Relaxed structures from a DFT study of anatase TiO2 with 5 Ge for Ti in 8 formula units; one quasi-random cell, stress-free

They can include metastable forms, forms that only their symmetry keeps from distorting, and reference structures, such as a clean host or a free molecule. Many lattices were held, and may come from another functional. Learned potentials proposed many of the starting structures, and made any amorphous part.

A crystal, started in the anatase structure (Ge5Ti3O16), relaxed in PBEsol with the lattice free:
{"group": "P2", "cell": {"a": 5.278, "b": 5.278, "c": 9.359, "beta": 90.19}, "sites": [["Ge", "1b", 0, 0.7536, 0.5], ["Ge", "1c", 0.5, 0.762, 0], ["Ge", "1d", 0.5, 0.2517, 0.5], ["Ge", "2e", 0.2531, 0.9974, 0.2529], ["O", "2e", 0.0002, 0.2444, 0.2092], ["O", "2e", 0.0033, 0.7516, 0.2986], ["O", "2e", 0.2507, 0.0014, 0.4567], ["O", "2e", 0.2513, 0.5035, 0.5405], ["O", "2e", 0.2522, 0.5083, 0.9584], ["O", "2e", 0.2524, 0.0034, 0.0484], ["O", "2e", 0.4979, 0.2492, 0.2987], ["O", "2e", 0.4997, 0.7553, 0.7961], ["Ti", "1a", 0, 0.2596, 0], ["Ti", "2e", 0.2475, 0.4976, 0.749]]}

A crystal, started in the anatase structure (Ge5Ti3O16), relaxed in r2SCAN+rVV10 with the lattice free:
{"group": "P2", "cell": {"a": 5.267, "b": 5.267, "c": 9.286, "beta": 90.17}, "sites": [["Ge", "1a", 0, 0.2512, 0], ["Ge", "1b", 0, 0.7605, 0.5], ["Ge", "1c", 0.5, 0.754, 0], ["Ge", "2e", 0.2473, 0.998, 0.2469], ["O", "2e", 0.0004, 0.7562, 0.2945], ["O", "2e", 0.0031, 0.2486, 0.2023], ["O", "2e", 0.247, 0.5082, 0.5403], ["O", "2e", 0.247, 0.002, 0.4528], ["O", "2e", 0.2488, 0.5033, 0.9617], ["O", "2e", 0.2493, 0.0014, 0.0417], ["O", "2e", 0.4961, 0.7529, 0.2024], ["O", "2e", 0.4991, 0.2444, 0.2891], ["Ti", "1d", 0.5, 0.2577, 0.5], ["Ti", "2e", 0.2517, 0.4987, 0.7516]]}

A crystal, started in the anatase structure (Ge5Ti3O16), relaxed in LDA with the lattice free:
{"group": "P2", "cell": {"a": 5.231, "b": 5.231, "c": 9.291, "beta": 90.22}, "sites": [["Ge", "1b", 0, 0.7536, 0.5], ["Ge", "1c", 0.5, 0.7617, 0], ["Ge", "1d", 0.5, 0.2518, 0.5], ["Ge", "2e", 0.2528, 0.9975, 0.253], ["O", "2e", 0.0001, 0.2438, 0.2094], ["O", "2e", 0.0037, 0.7514, 0.2984], ["O", "2e", 0.2506, 0.0015, 0.4572], ["O", "2e", 0.2514, 0.5036, 0.5401], ["O", "2e", 0.2524, 0.5087, 0.9587], ["O", "2e", 0.2526, 0.0033, 0.048], ["O", "2e", 0.4974, 0.2491, 0.2984], ["O", "2e", 0.5, 0.7555, 0.7957], ["Ti", "1a", 0, 0.259, 0], ["Ti", "2e", 0.2479, 0.4979, 0.7491]]}
